Relaxed structures: R-3m LaSb5O12(10-11) on P63/mmc MoTe2(0001)

2 cells of LaSb5O12(10-11) on 8 of MoTe2(0001), with [01-1-1] along [11-20]; the film is strained by +4.8% and −2.6% in the plane and −0.4% along its normal. The learned potential PET-MAD placed the film on the substrate, for up to three pairs of terminations. DFT then relaxed up to 6 Å on each side of the interface, with the rest of the substrate held and the rest of the film rigid, and the same atoms of each slab alone.

The interface (8 La, 32 Mo, 96 O, 40 Sb and 64 Te atoms), relaxed in r2SCAN+rVV10:
240
Lattice="7.0916 0 0 0 12.2831 0 0 0 64.8" pbc="T T F"
Te 1.768 1.024 6.707
Te 5.314 1.024 6.707
Te 3.541 4.094 6.707
Te 7.087 4.094 6.707
Te 1.768 7.165 6.707
Te 5.314 7.165 6.707
Te 3.541 10.236 6.707
Te 7.087 10.236 6.707
Mo 3.539 2.048 8.497
Mo 7.085 2.048 8.497
Mo 1.766 5.119 8.497
Mo 5.312 5.119 8.497
Mo 3.539 8.19 8.497
Mo 7.085 8.19 8.497
Mo 1.766 11.26 8.497
Mo 5.312 11.26 8.497
Te 1.767 1.024 10.291
Te 5.313 1.024 10.291
Te 3.54 4.094 10.291
Te 7.086 4.094 10.291
Te 1.767 7.165 10.291
Te 5.313 7.165 10.291
Te 3.54 10.236 10.291
Te 7.086 10.236 10.291
Te 0 2.047 13.769
Te 3.546 2.047 13.769
Te 1.773 5.118 13.769
Te 5.319 5.118 13.769
Te 0 8.189 13.769
Te 3.546 8.189 13.769
Te 1.773 11.259 13.769
Te 5.319 11.259 13.769
Mo 1.773 1.024 15.564
Mo 5.319 1.024 15.564
Mo 0 4.094 15.564
Mo 3.546 4.094 15.564
Mo 1.773 7.165 15.564
Mo 5.319 7.165 15.564
Mo 0 10.236 15.564
Mo 3.546 10.236 15.564
Te 0 2.047 17.359
Te 3.546 2.047 17.359
Te 1.773 5.118 17.359
Te 5.319 5.118 17.359
Te 0 8.189 17.359
Te 3.546 8.189 17.359
Te 1.773 11.259 17.359
Te 5.319 11.259 17.359
Te 1.773 1.024 20.888
Te 5.319 1.024 20.888
Te 0 4.094 20.888
Te 3.546 4.094 20.888
Te 1.773 7.165 20.888
Te 5.319 7.165 20.888
Te 0 10.236 20.888
Te 3.546 10.236 20.888
Mo 0 2.047 22.684
Mo 3.546 2.047 22.684
Mo 1.773 5.118 22.684
Mo 5.319 5.118 22.684
Mo 0 8.189 22.684
Mo 3.546 8.189 22.684
Mo 1.773 11.259 22.684
Mo 5.319 11.259 22.684
Te 1.773 1.024 24.479
Te 5.319 1.024 24.479
Te 0 4.094 24.479
Te 3.546 4.094 24.479
Te 1.773 7.165 24.479
Te 5.319 7.165 24.479
Te 0 10.236 24.479
Te 3.546 10.236 24.479
Te 5.324 5.131 27.923
Te 3.57 2.034 27.959
Te 7.077 2.051 27.984
Te 1.77 5.142 27.983
Te 0 8.215 27.983
Te 3.557 8.211 27.971
Te 5.329 11.282 27.965
Te 1.792 11.286 28.094
Mo 3.588 4.078 29.717
Mo 7.048 4.103 29.749
Mo 5.313 7.145 29.749
Mo 5.315 1.008 29.806
Mo 1.788 1.149 29.801
Mo 1.788 7.213 29.778
Mo 3.654 10.226 29.808
Mo 7.016 10.25 29.802
Te 1.794 11.3 31.421
Te 1.796 5.088 31.482
Te 5.291 5.109 31.537
Te 7.06 8.196 31.547
Te 3.576 2.1 31.613
Te 7.071 2.098 31.605
Te 3.584 8.177 31.583
Te 5.332 11.291 31.672
O 1.745 11.223 33.343
O 6.851 5.896 33.995
Sb 1.413 6.893 34.238
Sb 5.466 5.089 35.212
Sb 1.472 11.18 35.463
O 2.322 5.884 35.628
O 0.864 8.219 35.561
O 4.661 2.119 35.727
O 6.159 11.938 35.703
O 1.842 0.713 36.033
O 3.271 10.478 36.1
O 2.113 3.265 36.332
O 6.853 4.293 36.303
O 5.379 6.734 36.279
O 5.518 9.251 36.38
Sb 3.263 1.854 37.013
Sb 5.016 11.043 37.002
La 6.607 1.748 37.09
Sb 6.737 7.958 37.131
Sb 1.489 4.863 37.178
La 3.234 7.978 37.278
O 4.288 0.372 37.789
O 0.905 6.634 37.78
O 0.984 9.208 37.967
O 3.184 5.466 38.05
O 4.556 2.952 38.163
O 6.616 11.603 38.179
O 1.964 1.642 38.544
O 4.189 9.997 38.565
O 0.65 4.019 38.718
O 5.546 7.678 38.672
Sb 4.474 4.544 39.266
Sb 0.883 10.741 39.257
O 6.704 1.771 39.78
O 3.144 7.92 39.766
Sb 1.325 2.753 40.058
Sb 4.871 8.894 40.058
O 3.038 3.744 40.346
O 6.584 9.885 40.346
Sb 5.278 0.941 40.893
Sb 1.732 7.083 40.893
O 2.025 1.592 41.485
O 0.67 3.941 41.484
O 5.57 7.734 41.485
O 4.215 10.082 41.484
O 6.58 0.052 42.083
O 5.159 2.513 42.085
O 3.034 6.193 42.083
O 1.613 8.655 42.085
O 5.328 5.065 42.271
O 1.782 11.207 42.271
Sb 1.183 0.624 42.993
La 2.954 3.694 42.993
Sb 6.502 3.696 42.991
Sb 4.729 6.766 42.993
Sb 2.956 9.837 42.991
La 6.5 9.836 42.993
O 0.584 2.326 43.713
O 4.13 8.468 43.713
O 2.878 1.198 43.9
O 0.752 4.875 43.902
O 6.424 7.34 43.9
O 4.298 11.017 43.902
O 5.243 3.45 44.498
O 3.887 5.799 44.5
O 1.697 9.592 44.498
O 0.341 11.941 44.5
Sb 4.178 0.307 45.092
Sb 0.632 6.448 45.092
O 2.872 3.647 45.638
O 6.418 9.789 45.638
Sb 4.587 4.636 45.926
Sb 1.041 10.778 45.926
O 6.301 5.627 46.214
O 2.755 11.769 46.214
Sb 1.449 2.825 46.761
Sb 4.995 8.966 46.761
O 5.287 3.476 47.353
O 3.932 5.824 47.352
O 1.741 9.617 47.353
O 0.386 11.966 47.352
O 2.751 1.935 47.95
O 1.33 4.396 47.953
O 6.297 8.077 47.95
O 4.876 10.538 47.953
O 5.045 0.807 48.138
O 1.499 6.949 48.138
Sb 4.445 2.508 48.861
Sb 2.672 5.579 48.858
La 6.217 5.578 48.861
Sb 0.899 8.649 48.861
La 2.671 11.719 48.861
Sb 6.218 11.721 48.858
O 3.847 4.21 49.581
O 0.301 10.351 49.581
O 0.469 0.617 49.77
O 6.141 3.082 49.767
O 4.015 6.759 49.77
O 2.595 9.223 49.767
O 3.603 1.541 50.368
O 1.413 5.334 50.366
O 0.057 7.683 50.368
O 4.959 11.476 50.366
Sb 0.349 2.19 50.96
Sb 3.895 8.332 50.96
O 6.135 5.53 51.505
O 2.589 11.672 51.505
Sb 4.304 0.378 51.793
Sb 0.758 6.52 51.793
O 6.017 1.369 52.081
O 2.471 7.511 52.081
Sb 4.76 4.669 52.596
Sb 1.194 10.83 52.622
O 1.492 5.388 53.221
O 0.128 7.726 53.205
O 4.995 11.452 53.217
O 3.634 1.488 53.313
O 6.213 3.753 53.502
O 1.072 0.158 53.709
O 2.494 9.928 53.845
O 4.753 6.146 53.947
O 1.306 2.742 54.124
O 4.771 8.758 54.06
La 2.47 7.427 54.591
La 6.097 1.292 54.721
Sb 0.603 4.408 54.731
Sb 6.049 7.463 54.767
Sb 4.177 10.507 54.756
Sb 2.36 1.245 54.878
O 0.277 6.178 55.462
O 2.558 4.947 55.552
O 0.302 8.694 55.592
O 5.893 11.096 55.62
O 3.49 12.107 55.576
O 3.841 2.364 55.797
O 6.196 3.72 56.015
O 0.904 1.085 56.118
O 4.849 7.109 56.312
O 3.401 9.4 56.295
Sb 4.218 4.175 56.375
Sb 0.157 10.273 56.771
Sb 4.287 8.358 57.736
O 5.912 9.398 57.941
O 4.162 4.739 58.102

The strained slab of R-3m LaSb5O12(10-11) alone (8 La, 96 O and 40 Sb atoms), relaxed in r2SCAN+rVV10:
144
Lattice="7.0916 0 0 0 12.2831 0 0 0 38.4" pbc="T T F"
O 1.472 10.737 7.033
O 6.825 6.045 7.185
Sb 1.351 7.074 7.386
Sb 5.495 5.179 8.339
O 2.231 6.044 8.845
O 0.779 8.333 8.807
Sb 1.421 11.287 8.75
O 4.724 2.051 9.023
O 6.546 11.726 9.136
O 1.797 0.805 9.329
O 6.847 4.358 9.5
O 5.331 6.768 9.508
O 2.166 3.348 9.565
O 3.068 10.515 9.583
O 5.352 9.284 9.665
Sb 3.269 1.912 10.26
Sb 6.669 7.985 10.344
La 6.634 1.882 10.4
Sb 1.464 4.943 10.372
Sb 5.037 11.044 10.414
La 3.147 8.03 10.513
O 4.315 0.414 11.015
O 0.849 6.69 11.049
O 0.864 9.311 11.167
O 3.135 5.525 11.299
O 4.549 3.012 11.413
O 6.512 11.7 11.642
O 2 1.663 11.818
O 0.656 3.995 11.908
O 5.503 7.722 11.911
O 4.159 10.062 11.909
Sb 4.432 4.612 12.509
Sb 0.872 10.768 12.537
O 3.124 7.959 13.032
O 6.699 1.823 13.055
Sb 1.326 2.773 13.329
Sb 4.872 8.914 13.329
O 3.04 3.764 13.617
O 6.586 9.905 13.617
Sb 5.28 0.961 14.164
Sb 1.734 7.103 14.164
O 2.026 1.612 14.756
O 0.671 3.96 14.755
O 5.572 7.754 14.756
O 4.217 10.102 14.755
O 6.582 0.072 15.353
O 5.161 2.533 15.356
O 3.036 6.213 15.353
O 1.615 8.674 15.356
O 5.33 5.085 15.541
O 1.784 11.227 15.541
Sb 1.185 0.644 16.264
La 2.956 3.714 16.264
Sb 6.503 3.715 16.262
Sb 4.73 6.786 16.264
Sb 2.958 9.857 16.262
La 6.502 9.856 16.264
O 0.586 2.346 16.984
O 4.132 8.488 16.984
O 2.88 1.218 17.17
O 0.754 4.895 17.173
O 6.426 7.36 17.17
O 4.3 11.036 17.173
O 5.244 3.47 17.769
O 3.888 5.819 17.771
O 1.698 9.612 17.769
O 0.342 11.961 17.771
Sb 4.18 0.327 18.363
Sb 0.634 6.468 18.363
O 2.874 3.667 18.909
O 6.42 9.808 18.909
Sb 4.589 4.656 19.197
Sb 1.043 10.798 19.197
O 6.302 5.647 19.485
O 2.757 11.789 19.485
Sb 1.45 2.845 20.031
Sb 4.996 8.986 20.031
O 5.289 3.495 20.623
O 3.934 5.844 20.622
O 1.743 9.637 20.623
O 0.388 11.986 20.622
O 2.752 1.955 21.221
O 1.332 4.416 21.224
O 6.298 8.097 21.221
O 4.878 10.558 21.224
O 5.047 0.827 21.409
O 1.501 6.969 21.409
Sb 4.447 2.528 22.131
Sb 2.674 5.599 22.129
La 6.219 5.598 22.131
Sb 0.901 8.669 22.131
La 2.673 11.739 22.131
Sb 6.22 11.741 22.129
O 3.849 4.23 22.851
O 0.303 10.371 22.851
O 0.471 0.637 23.041
O 6.142 3.102 23.038
O 4.016 6.778 23.041
O 2.597 9.243 23.038
O 3.605 1.561 23.638
O 1.415 5.354 23.637
O 0.059 7.703 23.638
O 4.961 11.495 23.637
Sb 0.351 2.21 24.23
Sb 3.896 8.352 24.23
O 6.136 5.55 24.776
O 2.59 11.692 24.776
Sb 4.306 0.398 25.064
Sb 0.76 6.54 25.064
O 6.019 1.389 25.352
O 2.473 7.531 25.352
Sb 4.762 4.689 25.867
Sb 1.196 10.85 25.893
O 1.494 5.407 26.492
O 0.13 7.746 26.476
O 4.997 11.472 26.488
O 3.635 1.508 26.584
O 6.215 3.772 26.773
O 1.074 0.178 26.98
O 2.496 9.948 27.116
O 4.755 6.165 27.218
O 4.773 8.778 27.33
O 1.307 2.762 27.395
La 2.472 7.447 27.862
La 6.098 1.312 27.992
Sb 0.605 4.428 28.002
Sb 6.05 7.483 28.037
Sb 4.178 10.527 28.026
Sb 2.362 1.265 28.148
O 0.279 6.198 28.733
O 2.56 4.967 28.823
O 3.492 12.126 28.846
O 0.304 8.714 28.863
O 5.895 11.116 28.891
O 3.843 2.384 29.068
O 6.197 3.74 29.286
O 0.906 1.105 29.389
Sb 4.22 4.194 29.646
O 4.851 7.129 29.583
O 3.403 9.42 29.566
Sb 0.159 10.293 30.042
Sb 4.289 8.378 31.007
O 5.914 9.418 31.212
O 4.163 4.759 31.372
